Relaxed structures: P-3m1 Tm2O2S(0001) on P63/mmc WSe2(0001)

3 cells of Tm2O2S(0001) on 4 of WSe2(0001), with [01-10] along [11-20]; the film is strained by +2.8% and +2.8% in the plane and −2.2% along its normal. The learned potential PET-MAD placed the film on the substrate, for up to three pairs of terminations. DFT then relaxed up to 6 Å on each side of the interface, with the rest of the substrate held and the rest of the film rigid, and the same atoms of each slab alone.

The interface (18 O, 9 S, 32 Se, 18 Tm and 16 W atoms), relaxed in r2SCAN+rVV10:
93
Lattice="6.5986 0 0 -3.2993 5.7146 0 0 0 57.6" pbc="T T F"
Se 1.656 0.946 6.827
Se 4.955 0.946 6.827
Se 0.006 3.803 6.827
Se 3.306 3.803 6.827
W 0.004 1.898 8.491
W 3.303 1.898 8.491
W -1.646 4.755 8.491
W 1.653 4.755 8.491
Se 1.653 0.945 10.151
Se 4.953 0.945 10.151
Se 0.004 3.803 10.151
Se 3.303 3.803 10.151
Se 0 1.905 13.467
Se 3.299 1.905 13.467
Se -1.65 4.762 13.467
Se 1.65 4.762 13.467
W 1.65 0.952 15.133
W 4.949 0.952 15.133
W 0 3.81 15.133
W 3.299 3.81 15.133
Se 0 1.905 16.8
Se 3.299 1.905 16.8
Se -1.65 4.762 16.8
Se 1.65 4.762 16.8
Se 1.65 0.952 20.009
Se 4.949 0.952 20.009
Se 0 3.81 20.009
Se 3.299 3.81 20.009
W 0 1.905 21.675
W 3.299 1.905 21.675
W -1.65 4.762 21.675
W 1.65 4.762 21.675
Se 1.65 0.952 23.341
Se 4.949 0.952 23.341
Se 0 3.81 23.341
Se 3.299 3.81 23.341
Se 0.003 1.903 26.648
Se 3.3 1.904 26.643
Se -1.648 4.758 26.646
Se 1.648 4.762 26.647
W 1.651 0.947 28.311
W 4.952 0.951 28.311
W 0.001 3.808 28.317
W 3.298 3.812 28.311
Se 0.006 1.903 29.984
Se 3.3 1.906 29.962
Se -1.648 4.754 29.985
Se 1.645 4.764 29.986
O 3.303 1.797 33.028
O 0.003 3.705 33.005
O 3.305 5.61 33
Tm 1.095 1.8 33.545
Tm 4.409 3.712 33.547
Tm 1.107 5.602 33.542
S 5.506 1.799 35.354
S 2.203 3.707 35.353
S -1.098 5.607 35.354
Tm 3.303 1.799 37.158
Tm 0.004 3.704 37.159
Tm 3.303 5.609 37.159
O 1.105 1.8 37.696
O 4.403 3.703 37.696
O 1.103 5.61 37.696
O 3.303 1.8 39.354
O 0.004 3.704 39.354
O 3.303 5.609 39.354
Tm 1.104 1.799 39.887
Tm 4.403 3.704 39.887
Tm 1.104 5.609 39.887
S 5.503 1.798 41.686
S 2.204 3.703 41.686
S -1.095 5.608 41.686
Tm 3.304 1.798 43.485
Tm 0.004 3.703 43.485
Tm 3.304 5.608 43.485
O 1.104 1.799 44.018
O 4.404 3.704 44.018
O 1.104 5.609 44.018
O 3.303 1.8 45.685
O 0.004 3.704 45.685
O 3.303 5.609 45.685
Tm 1.101 1.798 46.271
Tm 4.4 3.703 46.271
Tm 1.101 5.608 46.271
S 5.5 1.798 48.136
S 2.201 3.703 48.136
S -1.098 5.608 48.136
Tm 3.301 1.796 50.009
Tm 0.002 3.701 50.009
Tm 3.301 5.606 50.009
O 1.103 1.797 50.589
O 4.402 3.701 50.589
O 1.103 5.606 50.589

The strained slab of P-3m1 Tm2O2S(0001) alone (18 O, 9 S and 18 Tm atoms), relaxed in r2SCAN+rVV10:
45
Lattice="6.5986 0 0 -3.2993 5.7146 0 0 0 32" pbc="T T F"
O 3.302 1.8 7.317
O 0.003 3.705 7.317
O 3.302 5.609 7.317
Tm 1.102 1.8 7.868
Tm 4.402 3.705 7.868
Tm 1.102 5.61 7.868
S 5.502 1.8 9.679
S 2.202 3.704 9.679
S -1.097 5.609 9.679
Tm 3.302 1.8 11.489
Tm 0.003 3.704 11.489
Tm 3.302 5.609 11.489
O 1.103 1.8 12.026
O 4.402 3.704 12.026
O 1.103 5.609 12.026
O 3.302 1.8 13.688
O 0.003 3.705 13.688
O 3.302 5.61 13.688
Tm 1.103 1.799 14.221
Tm 4.402 3.704 14.221
Tm 1.103 5.609 14.221
S 5.502 1.799 16.02
S 2.203 3.704 16.02
S -1.096 5.609 16.02
Tm 3.303 1.798 17.82
Tm 0.004 3.703 17.82
Tm 3.303 5.608 17.82
O 1.103 1.799 18.353
O 4.403 3.704 18.353
O 1.103 5.609 18.353
O 3.302 1.8 20.02
O 0.003 3.705 20.02
O 3.302 5.61 20.02
Tm 1.1 1.798 20.606
Tm 4.399 3.703 20.606
Tm 1.1 5.608 20.606
S 5.5 1.798 22.471
S 2.2 3.703 22.471
S -1.099 5.608 22.471
Tm 3.3 1.796 24.343
Tm 0.001 3.701 24.343
Tm 3.3 5.606 24.343
O 1.102 1.797 24.924
O 4.401 3.702 24.924
O 1.102 5.607 24.924
